Relaxed surfaces of NiP3 (Im-3)

Miller indices refer to the conventional cell with roughly a = 7.8 Å. A slab's termination, or an adsorbate's site, needn't be the most stable one. Unless it was free, the lattice is the bulk crystal's, which may come from another functional.

A (100) slab (12 Ni and 36 P atoms), relaxed in RPBE with the first 24 atoms held:
48
Lattice="7.8942 0 0 0 7.8942 0 0 0 24.6953" pbc="T T F"
P 2.822 1.112 5.745
P 5.072 1.112 5.745
P 2.822 6.783 5.745
P 5.072 6.783 5.745
P 0 2.868 6.897
P 0 5.026 6.897
P 2.909 3.947 7.305
P 4.985 3.947 7.305
Ni 1.981 1.969 7.774
Ni 5.913 1.969 7.774
Ni 1.981 5.925 7.774
Ni 5.913 5.925 7.774
P 1.12 0 8.547
P 6.774 0 8.547
P 3.947 1.132 8.511
P 3.947 6.762 8.511
P 1.132 2.821 9.687
P 6.762 2.821 9.687
P 1.132 5.073 9.687
P 6.762 5.073 9.687
P 1.126 0 10.819
P 6.768 0 10.819
P 3.947 1.132 10.813
P 3.947 6.762 10.813
Ni 1.967 1.978 11.642
Ni 5.927 1.978 11.642
Ni 1.967 5.916 11.642
Ni 5.927 5.916 11.642
P 2.801 3.947 12.54
P 5.093 3.947 12.54
P 0 2.805 12.593
P 0 5.089 12.593
P 2.817 1.131 13.548
P 5.077 1.131 13.548
P 2.817 6.764 13.548
P 5.077 6.764 13.548
P 0 2.789 14.91
P 2.81 3.947 14.856
P 5.084 3.947 14.856
P 0 5.105 14.91
Ni 2.008 1.908 15.441
Ni 5.886 1.908 15.441
Ni 2.008 5.986 15.441
Ni 5.886 5.986 15.441
P 1.067 0 16.054
P 6.827 0 16.054
P 3.947 1.094 16.308
P 3.947 6.8 16.308

A (100) slab (12 Ni and 36 P atoms), relaxed in RPBE with the first 24 atoms held:
48
Lattice="7.8942 0 0 0 7.8942 0 0 0 24.6953" pbc="T T F"
P 3.947 1.096 5.898
P 3.947 6.798 5.898
P 1.066 0 6.144
P 6.828 0 6.144
Ni 2.003 1.912 6.768
Ni 5.891 1.912 6.768
Ni 2.003 5.982 6.768
Ni 5.891 5.982 6.768
P 0 2.792 7.343
P 0 5.102 7.343
P 2.808 3.947 7.371
P 5.086 3.947 7.371
P 2.819 1.128 8.641
P 5.075 1.128 8.641
P 2.819 6.766 8.641
P 5.075 6.766 8.641
P 0 2.815 9.687
P 2.821 3.947 9.693
P 5.073 3.947 9.693
P 0 5.079 9.687
Ni 1.974 1.974 10.535
Ni 5.921 1.974 10.535
Ni 1.974 5.921 10.535
Ni 5.921 5.921 10.535
P 1.124 0 11.359
P 6.771 0 11.359
P 3.947 1.128 11.43
P 3.947 6.766 11.43
P 1.123 2.825 12.478
P 6.771 2.825 12.478
P 1.123 5.069 12.478
P 6.771 5.069 12.478
P 1.118 0 13.633
P 6.776 0 13.633
P 3.947 1.132 13.716
P 3.947 6.762 13.716
Ni 1.974 1.972 14.409
Ni 5.921 1.972 14.409
Ni 1.974 5.922 14.409
Ni 5.921 5.922 14.409
P 2.909 3.947 14.854
P 4.985 3.947 14.854
P 0 2.87 15.282
P 0 5.024 15.282
P 2.821 1.11 16.443
P 5.073 1.11 16.443
P 2.821 6.784 16.443
P 5.073 6.784 16.443

A (100) slab with CO2H added as an adsorbate (1 C, 1 H, 12 Ni, 2 O and 36 P atoms), relaxed in RPBE with the first 24 atoms held:
52
Lattice="7.8942 0 0 0 7.8942 0 0 0 24.6953" pbc="T T F"
P 3.947 1.096 5.898
P 3.947 6.798 5.898
P 1.066 0 6.144
P 6.828 0 6.144
Ni 2.003 1.912 6.768
Ni 5.891 1.912 6.768
Ni 2.003 5.982 6.768
Ni 5.891 5.982 6.768
P 0 2.792 7.343
P 0 5.102 7.343
P 2.808 3.947 7.371
P 5.086 3.947 7.371
P 2.819 1.128 8.641
P 5.075 1.128 8.641
P 2.819 6.766 8.641
P 5.075 6.766 8.641
P 0 2.815 9.687
P 2.821 3.947 9.693
P 5.073 3.947 9.693
P 0 5.079 9.687
Ni 1.974 1.974 10.535
Ni 5.921 1.974 10.535
Ni 1.974 5.921 10.535
Ni 5.921 5.921 10.535
P 1.121 0.003 11.374
P 6.777 -0.001 11.375
P 3.947 1.127 11.397
P 3.946 6.755 11.403
P 1.129 2.822 12.491
P 6.773 2.82 12.498
P 1.128 5.072 12.491
P 6.774 5.074 12.495
P 1.126 0.007 13.648
P 6.79 -0.001 13.646
P 3.935 1.129 13.631
P 3.954 6.766 13.67
Ni 1.993 1.976 14.442
Ni 5.92 1.969 14.449
Ni 1.992 5.934 14.429
Ni 5.92 5.929 14.437
P 2.919 3.953 14.878
P 4.988 3.953 14.892
P 0.007 2.878 15.303
P 0.004 5.035 15.299
P 5.012 1.003 16.386
P 2.857 6.81 16.44
P 2.786 1.134 16.545
P 5.1 6.685 16.551
C 5.866 1.62 17.969
O 6.866 1.104 18.42
O 5.25 2.718 18.482
H 5.787 3.006 19.252

A (100) slab with CO2H added as an adsorbate (1 C, 1 H, 12 Ni, 2 O and 36 P atoms), relaxed in RPBE with the first 24 atoms held:
52
Lattice="7.8942 0 0 0 7.8942 0 0 0 24.6953" pbc="T T F"
P 3.947 1.096 5.898
P 3.947 6.798 5.898
P 1.066 0 6.144
P 6.828 0 6.144
Ni 2.003 1.912 6.768
Ni 5.891 1.912 6.768
Ni 2.003 5.982 6.768
Ni 5.891 5.982 6.768
P 0 2.792 7.343
P 0 5.102 7.343
P 2.808 3.947 7.371
P 5.086 3.947 7.371
P 2.819 1.128 8.641
P 5.075 1.128 8.641
P 2.819 6.766 8.641
P 5.075 6.766 8.641
P 0 2.815 9.687
P 2.821 3.947 9.693
P 5.073 3.947 9.693
P 0 5.079 9.687
Ni 1.974 1.974 10.535
Ni 5.921 1.974 10.535
Ni 1.974 5.921 10.535
Ni 5.921 5.921 10.535
P 1.124 7.892 11.347
P 6.771 7.892 11.347
P 3.947 1.136 11.443
P 3.947 6.768 11.429
P 1.129 2.828 12.471
P 6.767 2.828 12.47
P 1.126 5.065 12.481
P 6.769 5.065 12.48
P 1.112 7.888 13.626
P 6.782 7.888 13.626
P 3.947 6.74 13.721
P 3.947 1.127 13.77
Ni 1.958 1.966 14.427
Ni 5.936 1.965 14.427
Ni 1.965 5.914 14.398
Ni 5.928 5.914 14.398
P 2.906 3.948 14.874
P 4.986 3.948 14.863
P -0.001 2.866 15.378
P 7.892 5.134 15.428
P 2.833 1.051 16.387
P 5.061 1.05 16.389
P 2.811 6.729 16.448
P 5.084 6.729 16.448
C 0.009 2.457 17.272
O 7.887 1.299 17.633
H 0.022 4.332 17.605
O 0.036 3.488 18.131

A (100) slab with CO2H added as an adsorbate (1 C, 1 H, 12 Ni, 2 O and 36 P atoms), relaxed in RPBE with the first 24 atoms held:
52
Lattice="7.8942 0 0 0 7.8942 0 0 0 24.6953" pbc="T T F"
P 3.947 1.096 5.898
P 3.947 6.798 5.898
P 1.066 0 6.144
P 6.828 0 6.144
Ni 2.003 1.912 6.768
Ni 5.891 1.912 6.768
Ni 2.003 5.982 6.768
Ni 5.891 5.982 6.768
P 0 2.792 7.343
P 0 5.102 7.343
P 2.808 3.947 7.371
P 5.086 3.947 7.371
P 2.819 1.128 8.641
P 5.075 1.128 8.641
P 2.819 6.766 8.641
P 5.075 6.766 8.641
P 0 2.815 9.687
P 2.821 3.947 9.693
P 5.073 3.947 9.693
P 0 5.079 9.687
Ni 1.974 1.974 10.535
Ni 5.921 1.974 10.535
Ni 1.974 5.921 10.535
Ni 5.921 5.921 10.535
P 1.121 0.004 11.374
P 3.947 1.124 11.389
P 3.944 6.755 11.398
P 6.778 7.893 11.374
P 1.124 2.823 12.492
P 6.767 2.823 12.503
P 1.125 5.072 12.49
P 6.77 5.077 12.499
P 1.127 0.009 13.645
P 3.933 1.128 13.623
P 6.796 7.893 13.644
P 3.955 6.765 13.66
Ni 1.996 1.979 14.442
Ni 1.996 5.938 14.426
Ni 5.921 5.933 14.445
Ni 5.915 1.965 14.452
P 2.919 3.958 14.886
P 4.99 3.953 14.927
P 0.007 2.884 15.298
P 0.005 5.04 15.3
P 5.012 1.004 16.342
P 2.86 6.82 16.427
P 2.797 1.145 16.533
P 5.096 6.682 16.552
O 5.542 1.742 17.804
O 7.475 0.516 18.006
C 6.715 1.368 18.402
H 6.849 1.97 19.322

A (100) slab with CO2H added as an adsorbate (1 C, 1 H, 12 Ni, 2 O and 36 P atoms), relaxed in RPBE with the first 24 atoms held:
52
Lattice="7.8942 0 0 0 7.8942 0 0 0 24.6953" pbc="T T F"
P 3.947 1.096 5.898
P 3.947 6.798 5.898
P 1.066 0 6.144
P 6.828 0 6.144
Ni 2.003 1.912 6.768
Ni 5.891 1.912 6.768
Ni 2.003 5.982 6.768
Ni 5.891 5.982 6.768
P 0 2.792 7.343
P 0 5.102 7.343
P 2.808 3.947 7.371
P 5.086 3.947 7.371
P 2.819 1.128 8.641
P 5.075 1.128 8.641
P 2.819 6.766 8.641
P 5.075 6.766 8.641
P 0 2.815 9.687
P 2.821 3.947 9.693
P 5.073 3.947 9.693
P 0 5.079 9.687
Ni 1.974 1.974 10.535
Ni 5.921 1.974 10.535
Ni 1.974 5.921 10.535
Ni 5.921 5.921 10.535
P 3.957 1.114 11.386
P 3.953 6.746 11.421
P 1.124 7.883 11.363
P 6.763 7.891 11.38
P 1.115 2.862 12.443
P 6.747 2.834 12.503
P 1.115 5.098 12.525
P 6.742 5.075 12.517
P 4.011 1.165 13.631
P 1.128 7.885 13.644
P 3.943 6.744 13.71
P 6.774 7.892 13.676
Ni 2.008 2.004 14.322
Ni 5.897 5.922 14.429
Ni 5.951 1.991 14.5
Ni 1.956 5.919 14.507
P 2.881 3.934 15.221
P 0.081 2.822 15.313
P 5.123 3.987 15.436
P 7.853 5.109 15.464
P 2.833 1.139 16.208
P 5.04 1.213 16.526
P 4.961 6.846 16.466
P 2.703 6.842 16.573
O 0.473 2.432 16.932
O 2.475 3.697 16.897
C 1.856 2.478 17.249
H 1.947 2.34 18.334

A (110) slab (16 Ni and 48 P atoms), relaxed in RPBE with the first 32 atoms held:
64
Lattice="6.8366 0 0 -2.2789 12.8912 0 0 0 24.7461" pbc="T T F"
P 0.182 1.505 5.755
P 3.76 6.119 5.752
P 2.468 7.95 5.753
P -0.8 12.568 5.756
Ni 3.441 0.063 6.744
Ni 1.205 3.226 6.743
Ni -1.115 6.506 6.744
Ni 3.483 9.67 6.745
P 5.606 0.525 7.189
P 2.363 5.111 7.188
P 1.049 6.969 7.186
P 4.641 11.557 7.186
P 2.3 1.628 7.692
P 4.579 8.071 7.69
P -0.03 3.448 8.543
P 5.516 5.269 8.545
P 2.247 9.888 8.545
P 0.958 11.714 8.544
P 0.975 0.69 9.332
Ni 5.697 1.611 9.327
P 3.583 2.533 9.323
Ni 3.418 4.834 9.327
P 3.254 7.135 9.332
Ni 1.139 8.057 9.327
P -0.975 8.979 9.323
Ni -1.139 11.28 9.327
P 1.304 4.377 10.128
P 0.003 6.216 10.128
P 3.583 10.823 10.128
P 2.282 12.661 10.128
P 2.275 1.609 10.924
P 4.554 8.055 10.924
P 5.863 2.761 11.333
P 4.557 4.611 11.334
P 1.316 9.207 11.324
P 0.005 11.061 11.323
Ni 1.129 3.229 12.13
Ni -1.135 6.442 12.119
Ni 3.414 9.679 12.122
Ni 1.146 12.878 12.132
P 4.547 1.819 12.904
P 3.233 3.67 12.891
P -0.008 8.276 12.881
P -1.32 10.139 12.891
P 0.045 4.869 13.306
P 2.313 11.304 13.333
P 2.291 0.234 14.208
P 0.989 2.085 14.198
P 4.585 6.683 14.199
P 3.262 8.541 14.206
Ni 5.697 1.691 14.795
Ni 3.466 4.812 14.77
Ni 1.137 8.068 14.768
Ni -1.108 11.276 14.794
P 1.442 5.846 14.901
P 3.717 12.303 14.916
P 5.566 3.968 14.986
P 1.008 10.351 15.006
P 3.668 1.243 15.704
P 2.387 3.055 15.703
P -0.761 7.282 15.806
P 4.33 9.745 15.81
P -0.038 5.208 16.467
P 2.615 11.106 16.467

A (110) slab (16 Ni and 48 P atoms), relaxed in RPBE with the first 32 atoms held:
64
Lattice="6.8366 0 0 -2.2789 12.8912 0 0 0 24.7461" pbc="T T F"
P -0.027 5.211 5.774
P 2.625 11.119 5.778
P -0.756 7.286 6.428
P 4.336 9.752 6.43
P 3.676 1.246 6.544
P 2.395 3.058 6.538
P 1.019 10.362 7.234
P 5.58 3.974 7.253
P 1.45 5.849 7.339
P 3.725 12.31 7.332
Ni 5.71 1.697 7.446
Ni -1.098 11.285 7.444
Ni 3.477 4.821 7.46
Ni 1.15 8.074 7.459
P 2.3 0.241 8.043
P 4.595 6.69 8.042
P 3.272 8.546 8.035
P 0.999 2.092 8.052
P 0.053 4.871 8.943
P 2.318 11.309 8.921
P 4.561 1.839 9.332
P 3.254 3.687 9.332
P 0.003 8.284 9.332
P -1.304 10.133 9.332
Ni 3.418 0 10.128
Ni 1.139 3.223 10.128
Ni -1.139 6.446 10.128
Ni 3.418 9.668 10.128
P 5.861 2.758 10.924
P 4.554 4.607 10.924
P 1.304 9.204 10.924
P -0.003 11.052 10.924
P 2.253 1.593 11.32
P 4.539 8.044 11.335
P 1.314 4.391 12.116
P 0.014 6.23 12.112
P 3.598 10.824 12.107
P 2.297 12.666 12.11
P 0.952 0.674 12.926
Ni 5.692 1.6 12.919
P 3.585 2.536 12.92
Ni 3.406 4.835 12.92
P 3.238 7.124 12.931
Ni 1.137 8.049 12.924
P -0.968 8.983 12.932
Ni -1.148 11.279 12.922
P -0.029 3.451 13.694
P 5.517 5.272 13.692
P 2.252 9.89 13.692
P 0.964 11.716 13.692
P 2.295 1.626 14.55
P 4.577 8.069 14.562
P 5.6 0.522 15.064
P 2.358 5.108 15.066
P 1.045 6.966 15.069
P 4.636 11.554 15.067
Ni 3.435 0.061 15.498
Ni 1.199 3.222 15.5
Ni -1.119 6.499 15.501
Ni 3.478 9.668 15.499
P 0.179 1.504 16.493
P 3.758 6.116 16.498
P 2.467 7.948 16.497
P -0.803 12.568 16.492

A (110) slab with CO2H added as an adsorbate (1 C, 1 H, 16 Ni, 2 O and 48 P atoms), relaxed in RPBE with the first 32 atoms held:
68
Lattice="6.8366 0 0 -2.2789 12.8912 0 0 0 24.7461" pbc="T T F"
P -0.027 5.211 5.774
P 2.625 11.119 5.778
P -0.756 7.286 6.428
P 4.336 9.752 6.43
P 3.676 1.246 6.544
P 2.395 3.058 6.538
P 1.019 10.362 7.234
P 5.58 3.974 7.253
P 1.45 5.849 7.339
P 3.725 12.31 7.332
Ni 5.71 1.697 7.446
Ni -1.098 11.285 7.444
Ni 3.477 4.821 7.46
Ni 1.15 8.074 7.459
P 2.3 0.241 8.043
P 4.595 6.69 8.042
P 3.272 8.546 8.035
P 0.999 2.092 8.052
P 0.053 4.871 8.943
P 2.318 11.309 8.921
P 4.561 1.839 9.332
P 3.254 3.687 9.332
P 0.003 8.284 9.332
P -1.304 10.133 9.332
Ni 3.418 0 10.128
Ni 1.139 3.223 10.128
Ni -1.139 6.446 10.128
Ni 3.418 9.668 10.128
P 5.861 2.758 10.924
P 4.554 4.607 10.924
P 1.304 9.204 10.924
P -0.003 11.052 10.924
P 2.249 1.592 11.327
P 4.548 8.048 11.325
P 1.304 4.382 12.119
P 0.006 6.224 12.126
P 3.603 10.824 12.099
P 2.295 12.664 12.104
P 0.943 0.688 12.937
Ni 5.683 1.594 12.918
P 3.569 2.539 12.938
Ni 3.406 4.834 12.903
P 3.26 7.12 12.923
Ni 1.142 8.047 12.922
P -0.955 8.975 12.934
Ni -1.147 11.281 12.923
P -0.038 3.444 13.691
P 5.522 5.274 13.717
P 2.261 9.886 13.679
P 0.967 11.709 13.687
P 2.247 1.685 14.595
P 4.63 8.005 14.554
P 5.592 0.482 15.037
P 2.363 5.096 14.967
P 1.028 6.972 15.027
P 4.634 11.518 15.04
Ni 3.418 0.081 15.465
Ni 3.507 9.622 15.458
Ni 1.108 3.26 15.605
Ni -1.092 6.415 15.659
P 2.48 7.949 16.447
P -0.788 12.526 16.446
P 0.114 1.39 16.558
P 3.645 6.041 16.552
O 0.352 4.368 17.133
C -0.286 5.447 17.131
O -0.441 6.055 18.336
H 0.032 5.509 19.003

A (110) slab with CO2H added as an adsorbate (1 C, 1 H, 16 Ni, 2 O and 48 P atoms), relaxed in RPBE with the first 32 atoms held:
68
Lattice="6.8366 0 0 -2.2789 12.8912 0 0 0 24.7461" pbc="T T F"
P 0.182 1.505 5.755
P 3.76 6.119 5.752
P 2.468 7.95 5.753
P -0.8 12.568 5.756
Ni 3.441 0.063 6.744
Ni 1.205 3.226 6.743
Ni -1.115 6.506 6.744
Ni 3.483 9.67 6.745
P 5.606 0.525 7.189
P 2.363 5.111 7.188
P 1.049 6.969 7.186
P 4.641 11.557 7.186
P 2.3 1.628 7.692
P 4.579 8.071 7.69
P -0.03 3.448 8.543
P 5.516 5.269 8.545
P 2.247 9.888 8.545
P 0.958 11.714 8.544
P 0.975 0.69 9.332
Ni 5.697 1.611 9.327
P 3.583 2.533 9.323
Ni 3.418 4.834 9.327
P 3.254 7.135 9.332
Ni 1.139 8.057 9.327
P -0.975 8.979 9.323
Ni -1.139 11.28 9.327
P 1.304 4.377 10.128
P 0.003 6.216 10.128
P 3.583 10.823 10.128
P 2.282 12.661 10.128
P 2.275 1.609 10.924
P 4.554 8.055 10.924
P 5.862 2.753 11.322
P 4.56 4.614 11.314
P 1.313 9.209 11.322
P 0 11.06 11.325
Ni 1.122 3.222 12.127
Ni -1.135 6.433 12.113
Ni 3.413 9.675 12.121
Ni 1.139 12.884 12.15
P 4.549 1.831 12.881
P 3.232 3.683 12.868
P -0.009 8.267 12.874
P -1.322 10.133 12.89
P 0.039 4.852 13.315
P 2.309 11.299 13.342
P 2.243 0.221 14.226
P 0.962 2.104 14.208
P 4.582 6.652 14.177
P 3.261 8.507 14.186
Ni 5.684 1.668 14.826
Ni 3.455 4.801 14.761
Ni 1.133 8.047 14.759
Ni -1.112 11.252 14.809
P 1.439 5.832 14.907
P 3.704 12.281 14.94
P 5.562 3.957 15.006
P 1.013 10.321 15.001
P 3.635 1.325 15.658
P 2.301 3.13 15.748
P -0.766 7.262 15.79
P 4.357 9.672 15.794
P -0.043 5.194 16.476
P 2.649 10.998 16.463
C 3.225 0.686 17.43
O 2.26 0.032 17.754
O 4.155 1.187 18.291
H 3.885 0.908 19.191

A (110) slab with CO2H added as an adsorbate (1 C, 1 H, 16 Ni, 2 O and 48 P atoms), relaxed in RPBE with the first 32 atoms held:
68
Lattice="6.8366 0 0 -2.2789 12.8912 0 0 0 24.7461" pbc="T T F"
P -0.027 5.211 5.774
P 2.625 11.119 5.778
P -0.756 7.286 6.428
P 4.336 9.752 6.43
P 3.676 1.246 6.544
P 2.395 3.058 6.538
P 1.019 10.362 7.234
P 5.58 3.974 7.253
P 1.45 5.849 7.339
P 3.725 12.31 7.332
Ni 5.71 1.697 7.446
Ni -1.098 11.285 7.444
Ni 3.477 4.821 7.46
Ni 1.15 8.074 7.459
P 2.3 0.241 8.043
P 4.595 6.69 8.042
P 3.272 8.546 8.035
P 0.999 2.092 8.052
P 0.053 4.871 8.943
P 2.318 11.309 8.921
P 4.561 1.839 9.332
P 3.254 3.687 9.332
P 0.003 8.284 9.332
P -1.304 10.133 9.332
Ni 3.418 0 10.128
Ni 1.139 3.223 10.128
Ni -1.139 6.446 10.128
Ni 3.418 9.668 10.128
P 5.861 2.758 10.924
P 4.554 4.607 10.924
P 1.304 9.204 10.924
P -0.003 11.052 10.924
P 2.25 1.594 11.323
P 4.554 8.052 11.327
P 1.31 4.377 12.136
P 0.011 6.222 12.129
P 3.602 10.828 12.098
P 2.294 12.67 12.105
P 0.948 0.692 12.936
Ni 5.686 1.601 12.929
P 3.567 2.536 12.94
Ni 3.417 4.837 12.914
P 3.272 7.126 12.924
Ni 1.149 8.051 12.908
P -0.955 8.977 12.935
Ni -1.148 11.28 12.922
P -0.025 3.448 13.734
P 5.532 5.275 13.726
P 2.261 9.895 13.679
P 0.961 11.72 13.687
P 2.247 1.683 14.589
P 4.626 8.012 14.578
P 2.328 5.104 14.942
P 5.573 0.475 15.022
P 1.03 6.984 14.958
P 4.622 11.519 15.038
Ni 3.401 0.079 15.472
Ni 3.494 9.626 15.465
Ni 1.123 3.27 15.642
Ni -1.09 6.426 15.63
P 2.446 7.941 16.43
P 3.63 6.045 16.503
P -0.818 12.54 16.454
P 0.057 1.391 16.556
O 0.9 4.071 17.456
O -0.409 5.96 17.456
C 0.329 5.073 17.983
H 0.496 5.189 19.073
